Relaxed structures from a DFT study of one Re atom on free-standing graphene with a single C vacancy

They can include metastable forms and reference structures, such as a clean host or a free molecule. Learned potentials proposed many of the starting structures, and made any amorphous part.

A slab (C71Re, net moment 3 μB), relaxed in r2SCAN+rVV10:
72
Lattice="14.7285 0 0 -7.3642 12.7552 0 0 0 14" pbc="T T F"
C 3.682 6.377 6.047
C 1.226 7.795 6.036
C -0.001 8.504 6.044
C 7.361 0.001 6.092
C 7.363 1.418 6.094
C 6.135 2.127 6.103
C 8.591 2.127 6.113
C 6.136 3.543 6.08
C 8.59 3.543 6.096
C 2.459 4.26 6.146
C 4.909 4.25 6.081
C 7.363 4.252 6.071
C 9.818 4.251 6.113
C -2.458 5.673 6.106
C -0.001 5.671 6.107
C 2.455 5.671 6.066
C 4.909 5.669 6.057
C 7.363 5.669 6.08
C 9.817 5.669 6.094
C -1.23 6.38 6.082
C 1.227 6.379 6.058
C 6.137 6.378 6.081
C 8.59 6.378 6.104
C 11.043 6.378 6.092
C -3.682 7.793 6.115
C -1.229 7.796 6.059
C 3.68 7.792 6.066
C -2.455 8.503 6.101
C 2.453 8.502 6.057
C 4.904 8.494 6.146
C -2.455 9.92 6.15
C -0.002 9.92 6.059
C 2.452 9.92 6.106
C -1.228 10.629 6.101
C 1.224 10.63 6.082
C -1.226 12.046 6.115
C 1.222 12.047 6.105
C 4.916 0.001 6.198
C 9.807 0.002 6.187
C 4.909 1.418 6.18
C 9.817 1.418 6.19
C 3.681 3.543 6.152
C 11.044 3.544 6.19
C -0.002 4.263 6.233
C 12.266 4.261 6.187
C 6.136 7.795 6.152
C 8.591 7.794 6.181
C 9.821 8.496 6.199
C 3.671 10.624 6.232
C 3.68 2.126 6.253
C 11.047 2.125 6.277
C -1.237 3.563 6.307
C 1.235 3.56 6.277
C 7.363 8.505 6.253
C -4.899 9.905 6.342
C 4.898 9.904 6.276
C -3.672 10.623 6.29
C -3.664 12.045 6.342
C 3.659 12.044 6.306
C 2.465 1.425 6.487
C 12.263 1.423 6.5
C 1.247 2.174 6.537
C 7.362 9.907 6.487
C 6.104 10.587 6.537
C -1.244 2.171 6.559
C -6.111 10.59 6.584
C 4.862 12.746 6.558
C -4.863 12.752 6.584
C 0.006 1.567 6.884
C -6.006 11.97 6.936
C 6.009 11.966 6.883
Re 14.711 0.009 7.964

A slab (C71Re, net moment 3 μB), relaxed in r2SCAN+rVV10:
72
Lattice="14.7285 0 0 -7.3642 12.7552 0 0 0 14" pbc="T T F"
C 9.814 5.667 6.046
C 11.041 6.376 6.031
C -1.231 7.794 6.036
C -2.458 8.501 6.049
C 7.362 0 6.115
C 7.361 1.416 6.111
C 6.132 2.125 6.122
C 8.588 2.125 6.118
C 6.133 3.542 6.105
C 8.588 3.542 6.084
C 11.042 3.541 6.148
C 9.814 4.249 6.076
C 4.906 4.25 6.124
C 7.36 4.25 6.076
C 12.264 4.258 6.135
C -2.46 5.67 6.052
C -0.004 5.67 6.106
C 2.453 5.672 6.122
C 4.906 5.668 6.113
C 7.36 5.668 6.085
C -1.232 6.378 6.051
C 1.225 6.379 6.097
C 3.68 6.377 6.118
C 6.133 6.377 6.119
C 8.586 6.377 6.076
C -3.685 7.791 6.05
C 1.224 7.795 6.087
C 8.587 7.794 6.147
C -0.004 8.502 6.064
C 2.449 8.501 6.143
C 9.818 8.494 6.133
C -2.457 9.919 6.103
C -0.003 9.919 6.085
C -1.229 10.629 6.094
C 1.222 10.627 6.141
C -1.227 12.046 6.119
C 4.916 0.001 6.188
C 9.806 -0.001 6.234
C 4.907 1.417 6.192
C 9.814 1.416 6.201
C 3.679 3.543 6.194
C -0.004 4.261 6.227
C 2.458 4.26 6.191
C 3.676 7.792 6.153
C 6.132 7.793 6.202
C 4.901 8.495 6.234
C 2.449 9.918 6.197
C -3.677 10.623 6.223
C 1.221 12.044 6.151
C 3.676 2.124 6.275
C 11.044 2.124 6.262
C -1.24 3.558 6.269
C 1.232 3.562 6.302
C 7.36 8.504 6.262
C -4.904 9.904 6.266
C 3.666 10.621 6.337
C -3.665 12.043 6.299
C 4.894 9.903 6.382
C 3.658 12.043 6.382
C 2.461 1.422 6.493
C 12.26 1.425 6.497
C -1.252 2.174 6.537
C 7.363 9.906 6.497
C -6.109 10.586 6.535
C -4.868 12.745 6.55
C 1.238 2.17 6.552
C 6.108 10.589 6.61
C 4.859 12.752 6.61
C -0.01 1.568 6.881
C -6.013 11.964 6.879
C 6.005 11.971 6.957
Re 0.024 0.015 7.969
